Relaxed structures: amorphous Si0.7Er0.3O1.59N0.18 on GaN

The learned potential PET-MAD made the insulator by melting and quenching. DFT then relaxed each cell, the stacks only partly.

A periodic stack with two interfaces, and hydrogen caps where the channel is cut (Er13Ga120H18N129O75Si30), relaxed in r2SCAN:
385
Lattice="9.5674 5.5237 0 -9.5674 5.5237 0 0 0 47.2666" pbc="T T T"
Ga -3.227 5.499 0.001
Ga -0.015 5.486 0.035
Ga -1.621 2.611 0.129
Ga -4.841 2.807 0.073
Ga 1.546 2.752 0.156
N -8.08 4.677 0.478
N 4.851 4.656 0.489
N -1.639 4.537 0.642
N 1.634 4.634 0.592
N -4.867 4.652 0.586
N -3.301 7.363 0.551
N -0.005 7.352 0.624
N 3.147 7.385 0.647
N -1.607 10.027 0.644
N 3.192 1.874 0.67
N -0.013 1.873 0.83
N 6.256 7.425 0.76
Ga -7.994 4.622 2.516
Ga 4.8 4.602 2.51
Ga -3.216 7.375 2.529
Ga -4.795 4.614 2.575
Ga -1.603 4.59 2.592
Ga 1.604 4.613 2.579
Ga -6.361 7.368 2.585
Ga 0 7.372 2.574
Ga 3.183 7.363 2.588
Ga -1.591 10.109 2.58
Ga 0 1.838 2.692
Ga 6.361 7.369 2.655
N 0 0 3.237
N -4.784 2.762 3.237
N -1.595 2.762 3.237
N 1.595 2.762 3.237
N 4.784 2.762 3.237
N -6.378 5.524 3.237
N -3.189 5.524 3.237
N 0 5.524 3.237
N 3.189 5.524 3.237
N 6.378 5.524 3.237
N -1.595 8.286 3.237
N 1.595 8.286 3.237
Ga 0 0 5.194
Ga -4.784 2.762 5.194
Ga -1.595 2.762 5.194
Ga 1.595 2.762 5.194
Ga 4.784 2.762 5.194
Ga -6.378 5.524 5.194
Ga -3.189 5.524 5.194
Ga 0 5.524 5.194
Ga 3.189 5.524 5.194
Ga 6.378 5.524 5.194
Ga -1.595 8.286 5.194
Ga 1.595 8.286 5.194
N -3.189 1.841 5.835
N 0 1.841 5.835
N 3.189 1.841 5.835
N -7.973 4.603 5.835
N -4.784 4.603 5.835
N -1.595 4.603 5.835
N 1.595 4.603 5.835
N 4.784 4.603 5.835
N 7.973 4.603 5.835
N -3.189 7.365 5.835
N 0 7.365 5.835
N 3.189 7.365 5.835
Ga -3.189 1.841 7.792
Ga 0 1.841 7.792
Ga 3.189 1.841 7.792
Ga -7.973 4.603 7.792
Ga -4.784 4.603 7.792
Ga -1.595 4.603 7.792
Ga 1.595 4.603 7.792
Ga 4.784 4.603 7.792
Ga 7.973 4.603 7.792
Ga -3.189 7.365 7.792
Ga 0 7.365 7.792
Ga 3.189 7.365 7.792
N 0 0 8.432
N -4.784 2.762 8.432
N -1.595 2.762 8.432
N 1.595 2.762 8.432
N 4.784 2.762 8.432
N -6.378 5.524 8.432
N -3.189 5.524 8.432
N 0 5.524 8.432
N 3.189 5.524 8.432
N 6.378 5.524 8.432
N -1.595 8.286 8.432
N 1.595 8.286 8.432
Ga 0 0 10.389
Ga -4.784 2.762 10.389
Ga -1.595 2.762 10.389
Ga 1.595 2.762 10.389
Ga 4.784 2.762 10.389
Ga -6.378 5.524 10.389
Ga -3.189 5.524 10.389
Ga 0 5.524 10.389
Ga 3.189 5.524 10.389
Ga 6.378 5.524 10.389
Ga -1.595 8.286 10.389
Ga 1.595 8.286 10.389
N -3.189 1.841 11.029
N 0 1.841 11.029
N 3.189 1.841 11.029
N -7.973 4.603 11.029
N -4.784 4.603 11.029
N -1.595 4.603 11.029
N 1.595 4.603 11.029
N 4.784 4.603 11.029
N 7.973 4.603 11.029
N -3.189 7.365 11.029
N 0 7.365 11.029
N 3.189 7.365 11.029
H -3.189 1.841 12.049
H 0 1.841 12.049
H 3.189 1.841 12.049
H -7.973 4.603 12.049
H -1.595 4.603 12.049
H 4.784 4.603 12.049
H -3.189 7.365 12.049
H 0 7.365 12.049
H 3.189 7.365 12.049
H -3.189 1.841 16.009
H 0 1.841 16.009
H 3.189 1.841 16.009
H -7.973 4.603 16.009
H -1.595 4.603 16.009
H 4.784 4.603 16.009
H -3.189 7.365 16.009
H 0 7.365 16.009
H 3.189 7.365 16.009
N -3.189 1.841 17.029
N 0 1.841 17.029
N 3.189 1.841 17.029
N -7.973 4.603 17.029
N -4.784 4.603 17.029
N -1.595 4.603 17.029
N 1.595 4.603 17.029
N 4.784 4.603 17.029
N 7.973 4.603 17.029
N -3.189 7.365 17.029
N 0 7.365 17.029
N 3.189 7.365 17.029
Ga 0 0 17.669
Ga -4.784 2.762 17.669
Ga -1.595 2.762 17.669
Ga 1.595 2.762 17.669
Ga 4.784 2.762 17.669
Ga -6.378 5.524 17.669
Ga -3.189 5.524 17.669
Ga 0 5.524 17.669
Ga 3.189 5.524 17.669
Ga 6.378 5.524 17.669
Ga -1.595 8.286 17.669
Ga 1.595 8.286 17.669
N 0 0 19.626
N -4.784 2.762 19.626
N -1.595 2.762 19.626
N 1.595 2.762 19.626
N 4.784 2.762 19.626
N -6.378 5.524 19.626
N -3.189 5.524 19.626
N 0 5.524 19.626
N 3.189 5.524 19.626
N 6.378 5.524 19.626
N -1.595 8.286 19.626
N 1.595 8.286 19.626
Ga -3.189 1.841 20.266
Ga 0 1.841 20.266
Ga 3.189 1.841 20.266
Ga -7.973 4.603 20.266
Ga -4.784 4.603 20.266
Ga -1.595 4.603 20.266
Ga 1.595 4.603 20.266
Ga 4.784 4.603 20.266
Ga 7.973 4.603 20.266
Ga -3.189 7.365 20.266
Ga 0 7.365 20.266
Ga 3.189 7.365 20.266
N -3.189 1.841 22.223
N 0 1.841 22.223
N 3.189 1.841 22.223
N -7.973 4.603 22.223
N -4.784 4.603 22.223
N -1.595 4.603 22.223
N 1.595 4.603 22.223
N 4.784 4.603 22.223
N 7.973 4.603 22.223
N -3.189 7.365 22.223
N 0 7.365 22.223
N 3.189 7.365 22.223
Ga 0 0 22.863
Ga -4.784 2.762 22.863
Ga -1.595 2.762 22.863
Ga 1.595 2.762 22.863
Ga 4.784 2.762 22.863
Ga -6.378 5.524 22.863
Ga -3.189 5.524 22.863
Ga 0 5.524 22.863
Ga 3.189 5.524 22.863
Ga 6.378 5.524 22.863
Ga -1.595 8.286 22.863
Ga 1.595 8.286 22.863
N 0 0 24.82
N -4.784 2.762 24.82
N -1.595 2.762 24.82
N 1.595 2.762 24.82
N 4.784 2.762 24.82
N -6.378 5.524 24.82
N -3.189 5.524 24.82
N 0 5.524 24.82
N 3.189 5.524 24.82
N 6.378 5.524 24.82
N -1.595 8.286 24.82
N 1.595 8.286 24.82
Ga 4.784 4.63 25.445
Ga 7.975 4.615 25.425
Ga -6.392 7.35 25.43
Ga -3.174 7.354 25.42
Ga 0.003 1.839 25.46
Ga -3.195 1.855 25.503
Ga -4.765 4.592 25.502
Ga -1.584 4.602 25.456
Ga 1.612 4.604 25.507
Ga 0.014 7.366 25.48
Ga 3.191 7.361 25.534
Ga 1.586 10.108 25.461
N 7.997 4.634 27.33
N 0.044 1.822 27.397
N -1.531 4.596 27.392
N 4.831 4.608 27.425
N -6.346 7.314 27.408
N -3.165 7.359 27.385
N 1.598 10.066 27.4
N -3.176 1.862 27.479
N -4.696 4.599 27.476
N 1.668 4.579 27.489
N 0.01 7.345 27.45
N 3.205 7.327 27.486
Ga -4.763 8.278 27.74
Ga -1.54 2.754 28.042
Ga -6.351 5.448 27.989
Ga -9.539 5.508 27.995
Ga 0.06 5.494 28.029
Ga 6.431 5.534 28.039
Ga -1.584 8.318 27.984
Ga 1.62 2.72 28.106
Ga -3.086 5.529 28.084
Ga 1.595 8.235 28.184
Ga 3.271 5.504 28.258
Ga 4.797 8.272 28.263
O -1.685 8.735 29.73
O -1.153 3.033 29.789
O -6.63 5.073 29.783
O -2.501 5.932 29.795
O 1.866 2.463 29.879
O 6.681 5.547 29.903
O 9.397 5.46 29.885
O 3.576 5.176 30.045
O 0.244 5.616 29.986
N 1.679 8.175 30.141
N 4.556 8.303 30.116
Si 8.011 4.67 30.368
Si 3.147 9.094 30.54
Si -1.304 5.821 30.825
Si 0.928 6.958 31.062
Er -7.879 6.258 31.187
Si -1.329 2.997 31.367
Er 2.323 4.045 31.373
Er 5.288 6.624 31.51
O -0.644 7.11 31.562
O -1.536 4.58 31.865
O -2.47 2.088 31.957
O -1.546 10.101 31.954
O 0.191 2.656 32.052
O -6.568 4.252 32.056
O 1.789 6.137 32.142
O 3.023 2.021 32.24
O 0.295 0.426 33.129
O 4.014 7.679 33.134
O 5.236 5.354 33.389
Si -0.786 10.254 33.379
Si -5.839 3.727 33.493
O 2.945 4.116 33.548
Si 0.139 2.029 33.656
Si 3.039 2.5 33.823
O -4.44 4.475 33.889
N -0.109 8.787 33.912
O -2.829 8.615 34.02
O -1.511 6.287 34.174
Er 3.033 6.114 34.303
O 1.539 2.207 34.37
O -1.074 2.725 34.357
Er -2.336 4.409 34.364
Si 6.263 4.62 34.39
O 7.707 5.401 34.389
Si -1.469 7.827 34.538
N -6.852 4.066 34.787
O -5.48 7.319 34.774
Si 1.204 8.874 35.105
O 1.439 7.3 35.559
O 5.714 4.637 35.903
Er -5.284 5.536 35.867
O 0.418 9.869 36.134
O -1.446 7.984 36.169
O 0.346 1.445 36.531
O -2.913 4.704 36.505
O 3.523 5.859 36.521
O 1.277 4.108 36.622
Si 4.863 5.222 37.133
Si -9.47 5.51 37.172
Si 0.629 2.848 37.342
Er 1.518 6.023 37.509
O -5.987 6.184 37.708
Si -1.423 7.598 37.717
O -0.863 3.36 37.837
Si -1.951 4.601 37.848
O 8.153 5.518 37.764
O -0.963 6.009 37.818
O 5.728 6.331 37.982
O 4.626 4 38.201
O -2.899 7.828 38.294
N -8.386 5.144 38.43
O 1.592 2.283 38.552
O -0.332 8.437 38.591
Si -7.192 6.371 38.737
O 2.142 7.828 38.69
Si 7.044 5.939 38.846
Si 1.148 9.069 38.981
Si -3.826 8.83 39.151
O -2.66 4.456 39.269
O 6.696 4.559 39.73
O 1.613 5.302 39.703
O -2.082 1.353 40.09
O -6.781 6.105 40.291
O -4.411 8.069 40.423
O 1.542 9.265 40.586
Er 2.402 7.123 40.916
O 4.547 7.327 40.91
Er -2.026 3.381 40.978
O 0.923 2.896 41.147
Si 1.24 4.487 41.066
O -2.033 7.276 41.239
O -0.406 4.981 41.319
Si -7.476 5.104 41.368
O -8.903 5.801 41.84
Si -3.522 7.767 41.785
Er 7.495 5.465 41.912
Si -0.804 6.486 41.987
O 0.553 7.265 42.024
O 2.426 4.955 42.094
Si 0.618 1.848 42.403
Si 4.98 7.517 42.424
O 6.155 3.71 42.509
O -6.503 4.677 42.525
O -3.697 3.405 42.643
O -4.255 6.7 42.694
N -1.025 1.994 42.757
N 5.879 6.299 43.181
O 3.491 7.553 43.22
O 1.994 1.993 43.325
O -1.538 5.994 43.342
Er 4.218 4.563 43.537
Er -4.87 5.087 43.79
Er -2.432 2.234 44.355
Si 2.643 1.955 44.858
Si -1.596 6.18 44.937
Si 3.331 7.535 44.862
N 3.935 3.043 45.164
O -6.33 5.943 45.291
O 3.491 5.954 45.306
O -4.87 2.84 45.387
O -3.005 5.337 45.362
O -1.687 7.714 45.438
O 1.994 8.205 45.413
O -0.316 5.386 45.513
O 1.294 2.182 45.718
N -1.68 1.027 46.036
Ga 4.651 2.826 46.98
Ga -0.21 0.171 47.178
Ga -6.457 5.608 47.192
Ga 3.231 5.558 47.187
Ga 6.525 5.647 47.242
Ga -1.643 8.207 47.23
Ga 1.554 8.311 47.214

A periodic stack with two interfaces, and hydrogen caps where the channel is cut (Er13Ga120H18N129O75Si30), relaxed in r2SCAN:
385
Lattice="9.5674 5.5237 0 -9.5674 5.5237 0 0 0 46.7418" pbc="T T T"
Ga -0.003 0.02 0.065
Ga -1.594 2.742 0.052
Ga -4.8 2.808 0.092
Ga -3.168 5.533 0.069
Ga 1.621 2.769 0.211
Ga -6.423 5.523 0.165
N 4.778 4.569 0.532
N -0.039 7.364 0.514
N 7.938 4.646 0.583
N 1.629 4.653 0.641
N -3.158 7.4 0.607
N -3.193 1.848 0.664
N 0.011 1.835 0.725
N -4.793 4.643 0.677
N -1.59 4.588 0.656
N -6.337 7.379 0.687
N 3.161 7.381 0.658
N 1.548 10.112 0.727
Ga 4.781 4.595 2.545
Ga -0.014 7.369 2.522
Ga -0.005 1.833 2.642
Ga -4.78 4.607 2.623
Ga -1.59 4.601 2.599
Ga 1.601 4.628 2.592
Ga 7.963 4.602 2.555
Ga -6.361 7.371 2.63
Ga -3.18 7.382 2.559
Ga 3.177 7.365 2.592
Ga 6.382 7.361 2.605
Ga 1.582 10.118 2.638
N 0 0 3.237
N -4.784 2.762 3.237
N -1.595 2.762 3.237
N 1.595 2.762 3.237
N 4.784 2.762 3.237
N -6.378 5.524 3.237
N -3.189 5.524 3.237
N 0 5.524 3.237
N 3.189 5.524 3.237
N 6.378 5.524 3.237
N -1.595 8.286 3.237
N 1.595 8.286 3.237
Ga 0 0 5.194
Ga -4.784 2.762 5.194
Ga -1.595 2.762 5.194
Ga 1.595 2.762 5.194
Ga 4.784 2.762 5.194
Ga -6.378 5.524 5.194
Ga -3.189 5.524 5.194
Ga 0 5.524 5.194
Ga 3.189 5.524 5.194
Ga 6.378 5.524 5.194
Ga -1.595 8.286 5.194
Ga 1.595 8.286 5.194
N -3.189 1.841 5.835
N 0 1.841 5.835
N 3.189 1.841 5.835
N -7.973 4.603 5.835
N -4.784 4.603 5.835
N -1.595 4.603 5.835
N 1.595 4.603 5.835
N 4.784 4.603 5.835
N 7.973 4.603 5.835
N -3.189 7.365 5.835
N 0 7.365 5.835
N 3.189 7.365 5.835
Ga -3.189 1.841 7.792
Ga 0 1.841 7.792
Ga 3.189 1.841 7.792
Ga -7.973 4.603 7.792
Ga -4.784 4.603 7.792
Ga -1.595 4.603 7.792
Ga 1.595 4.603 7.792
Ga 4.784 4.603 7.792
Ga 7.973 4.603 7.792
Ga -3.189 7.365 7.792
Ga 0 7.365 7.792
Ga 3.189 7.365 7.792
N 0 0 8.432
N -4.784 2.762 8.432
N -1.595 2.762 8.432
N 1.595 2.762 8.432
N 4.784 2.762 8.432
N -6.378 5.524 8.432
N -3.189 5.524 8.432
N 0 5.524 8.432
N 3.189 5.524 8.432
N 6.378 5.524 8.432
N -1.595 8.286 8.432
N 1.595 8.286 8.432
Ga 0 0 10.389
Ga -4.784 2.762 10.389
Ga -1.595 2.762 10.389
Ga 1.595 2.762 10.389
Ga 4.784 2.762 10.389
Ga -6.378 5.524 10.389
Ga -3.189 5.524 10.389
Ga 0 5.524 10.389
Ga 3.189 5.524 10.389
Ga 6.378 5.524 10.389
Ga -1.595 8.286 10.389
Ga 1.595 8.286 10.389
N -3.189 1.841 11.029
N 0 1.841 11.029
N 3.189 1.841 11.029
N -7.973 4.603 11.029
N -4.784 4.603 11.029
N -1.595 4.603 11.029
N 1.595 4.603 11.029
N 4.784 4.603 11.029
N 7.973 4.603 11.029
N -3.189 7.365 11.029
N 0 7.365 11.029
N 3.189 7.365 11.029
H -3.189 1.841 12.049
H 0 1.841 12.049
H 3.189 1.841 12.049
H -7.973 4.603 12.049
H -1.595 4.603 12.049
H 4.784 4.603 12.049
H -3.189 7.365 12.049
H 0 7.365 12.049
H 3.189 7.365 12.049
H -3.189 1.841 16.009
H 0 1.841 16.009
H 3.189 1.841 16.009
H -7.973 4.603 16.009
H -1.595 4.603 16.009
H 4.784 4.603 16.009
H -3.189 7.365 16.009
H 0 7.365 16.009
H 3.189 7.365 16.009
N -3.189 1.841 17.029
N 0 1.841 17.029
N 3.189 1.841 17.029
N -7.973 4.603 17.029
N -4.784 4.603 17.029
N -1.595 4.603 17.029
N 1.595 4.603 17.029
N 4.784 4.603 17.029
N 7.973 4.603 17.029
N -3.189 7.365 17.029
N 0 7.365 17.029
N 3.189 7.365 17.029
Ga 0 0 17.669
Ga -4.784 2.762 17.669
Ga -1.595 2.762 17.669
Ga 1.595 2.762 17.669
Ga 4.784 2.762 17.669
Ga -6.378 5.524 17.669
Ga -3.189 5.524 17.669
Ga 0 5.524 17.669
Ga 3.189 5.524 17.669
Ga 6.378 5.524 17.669
Ga -1.595 8.286 17.669
Ga 1.595 8.286 17.669
N 0 0 19.626
N -4.784 2.762 19.626
N -1.595 2.762 19.626
N 1.595 2.762 19.626
N 4.784 2.762 19.626
N -6.378 5.524 19.626
N -3.189 5.524 19.626
N 0 5.524 19.626
N 3.189 5.524 19.626
N 6.378 5.524 19.626
N -1.595 8.286 19.626
N 1.595 8.286 19.626
Ga -3.189 1.841 20.266
Ga 0 1.841 20.266
Ga 3.189 1.841 20.266
Ga -7.973 4.603 20.266
Ga -4.784 4.603 20.266
Ga -1.595 4.603 20.266
Ga 1.595 4.603 20.266
Ga 4.784 4.603 20.266
Ga 7.973 4.603 20.266
Ga -3.189 7.365 20.266
Ga 0 7.365 20.266
Ga 3.189 7.365 20.266
N -3.189 1.841 22.223
N 0 1.841 22.223
N 3.189 1.841 22.223
N -7.973 4.603 22.223
N -4.784 4.603 22.223
N -1.595 4.603 22.223
N 1.595 4.603 22.223
N 4.784 4.603 22.223
N 7.973 4.603 22.223
N -3.189 7.365 22.223
N 0 7.365 22.223
N 3.189 7.365 22.223
Ga 0 0 22.863
Ga -4.784 2.762 22.863
Ga -1.595 2.762 22.863
Ga 1.595 2.762 22.863
Ga 4.784 2.762 22.863
Ga -6.378 5.524 22.863
Ga -3.189 5.524 22.863
Ga 0 5.524 22.863
Ga 3.189 5.524 22.863
Ga 6.378 5.524 22.863
Ga -1.595 8.286 22.863
Ga 1.595 8.286 22.863
N 0 0 24.82
N -4.784 2.762 24.82
N -1.595 2.762 24.82
N 1.595 2.762 24.82
N 4.784 2.762 24.82
N -6.378 5.524 24.82
N -3.189 5.524 24.82
N 0 5.524 24.82
N 3.189 5.524 24.82
N 6.378 5.524 24.82
N -1.595 8.286 24.82
N 1.595 8.286 24.82
Ga -0.025 1.834 25.44
Ga 1.589 4.613 25.42
Ga 4.795 4.614 25.431
Ga 7.974 4.612 25.445
Ga 0.014 7.364 25.442
Ga -3.176 1.836 25.477
Ga -4.776 4.611 25.531
Ga -1.616 4.605 25.512
Ga -6.37 7.336 25.469
Ga -3.181 7.355 25.487
Ga 3.185 7.388 25.466
Ga 1.6 10.112 25.517
N -3.116 1.806 27.41
N -0.021 1.841 27.387
N 1.594 4.582 27.379
N 4.798 4.627 27.358
N 7.986 4.619 27.354
N 0.014 7.317 27.352
N 3.181 7.402 27.4
N -4.756 4.616 27.48
N -1.653 4.618 27.474
N -6.383 7.301 27.507
N -3.197 7.39 27.475
N 1.591 10.061 27.471
Ga 1.572 2.732 27.777
Ga 4.761 2.797 27.948
Ga 3.199 5.566 27.914
Ga -0.03 5.5 28.019
Ga -1.547 8.304 27.958
Ga 0.002 11.015 28.049
Ga -4.71 2.737 28.052
Ga -1.591 2.774 28.14
Ga 6.415 5.511 28.061
Ga 1.543 8.213 28.136
Ga -6.387 5.389 28.306
Ga -3.22 5.559 28.265
O -0.92 8.549 29.623
O 3.17 5.542 29.735
O 0.163 0.348 29.781
O 4.566 3.273 29.837
O 0.096 5.505 29.814
O 5.08 7.929 29.785
O -1.282 2.981 29.915
O 6.573 5.06 29.866
O 1.638 7.692 30.042
N -6.382 4.939 30.094
O -3.278 5.944 30.081
Si 3.471 4.304 30.654
Si 5.839 3.971 30.75
Si 0.744 6.534 30.831
Er 3.533 8.41 30.953
O 2.198 3.41 31.066
Si -1.154 8.511 31.201
Si 0.097 0.227 31.359
Si -1.374 2.781 31.48
Si -6.493 5.751 31.549
Si -3.6 6.636 31.504
N -2.854 8.28 31.487
O 4.691 4.712 31.732
O -5.247 6.823 31.771
O -0.36 7.237 31.8
O -1.032 1.252 31.945
O -8.015 6.223 31.943
O -0.469 9.826 31.864
O 1.604 5.701 31.974
O -2.731 3.097 32.273
O -0.228 3.737 32.333
Si 1.365 4.112 32.322
O -6.228 4.531 32.664
O -3.107 5.937 32.878
O 4.232 7.793 32.973
Er 5.848 6.469 33.377
O 2.209 3.782 33.621
Si -5.699 3.57 33.881
Er -2.251 4.21 34.04
O 4.807 3.196 34.536
O -4.448 4.254 34.649
O 8.891 5.497 34.557
O -6.465 6.895 34.601
O -2.34 2.049 34.705
Si 3.21 2.982 34.653
Er -4.358 6.622 34.746
O 2.619 8.7 34.854
O 4.858 6.101 35.05
Si -1.007 1.427 35.359
O -2.086 6.123 35.393
O 0.42 7.192 35.565
N 0.077 2.587 35.66
O -1.689 8.772 35.811
Si -0.74 10.099 35.896
Si -1.142 7.22 36.05
Si 1.572 8.292 35.995
O 2.644 3.532 36.129
O 0.699 9.595 36.453
Si 1.359 2.655 36.695
O 8.23 5.859 36.777
Er 4.191 6.172 36.931
O 1.992 1.195 37.233
O -4.726 6.49 37.21
O 2.384 7.655 37.246
O -1.233 7.17 37.713
O 5.605 7.62 37.898
Si -6.186 6.414 37.978
O 0.909 3.43 38.058
N 5.402 4.7 38.165
O -2.272 4.956 38.635
Er -3.651 8.195 38.583
Er 7.035 6.121 38.685
Er -4.142 4.038 38.756
O -6.185 5.067 38.919
O 3.595 2.187 38.986
Si -1.245 6.118 38.992
O 3.258 5.791 39.222
Er 1.941 7.419 39.337
O -1.876 9.613 39.432
Si 0.628 3.971 39.517
N 0.254 5.659 39.628
Si 4.642 5.082 39.667
O -0.701 3.055 40.101
N -1.992 7.139 40.26
O 0.448 8.585 40.328
Si 3.126 2.85 40.435
N 5.665 6.076 40.515
Si -1.131 8.698 40.517
O 4.569 3.663 40.566
N 1.85 3.86 40.649
O 3.773 8.318 40.572
O -4.11 5.552 40.685
O -3.315 3.044 40.767
Si 5.06 7.441 41.185
Si -1.757 3.069 41.337
Er -6.154 4.986 41.305
Si -2.746 6.039 41.349
O -6.539 7.126 41.451
O -1.747 4.737 41.816
Er 0.529 5.247 42.101
O -1.532 9.199 42.091
O -1.675 1.788 42.28
O -2.93 6.975 42.786
O 4.717 7.164 42.754
O 0.475 3.299 42.939
O -7.822 5.104 42.86
O -0.308 7.02 42.863
O -5.149 5.71 43.149
Si -1.482 7.991 43.297
Er 2.673 1.666 43.587
Er 7.897 5.586 43.559
Si -4.048 6.454 44.027
Si 4.734 6.821 44.339
Si -8.041 4.653 44.402
Si 0.11 3.399 44.496
N -1.835 8.779 44.682
O 3.506 5.869 44.832
O 6.137 5.96 44.775
O -4.899 7.685 44.753
O 0.059 4.97 44.903
O 1.583 8.664 44.898
O 0.11 10.95 44.879
O -1.183 2.552 44.99
O -3.128 5.612 44.993
O 4.789 8.259 45.038
O 1.514 2.748 45.112
O -6.902 5.599 45.13
Ga -1.617 8.35 46.485
Ga -0.007 5.499 46.687
Ga 3.2 5.571 46.651
Ga 6.341 5.56 46.692
Ga -4.758 8.224 46.655
Ga 1.584 8.297 46.716
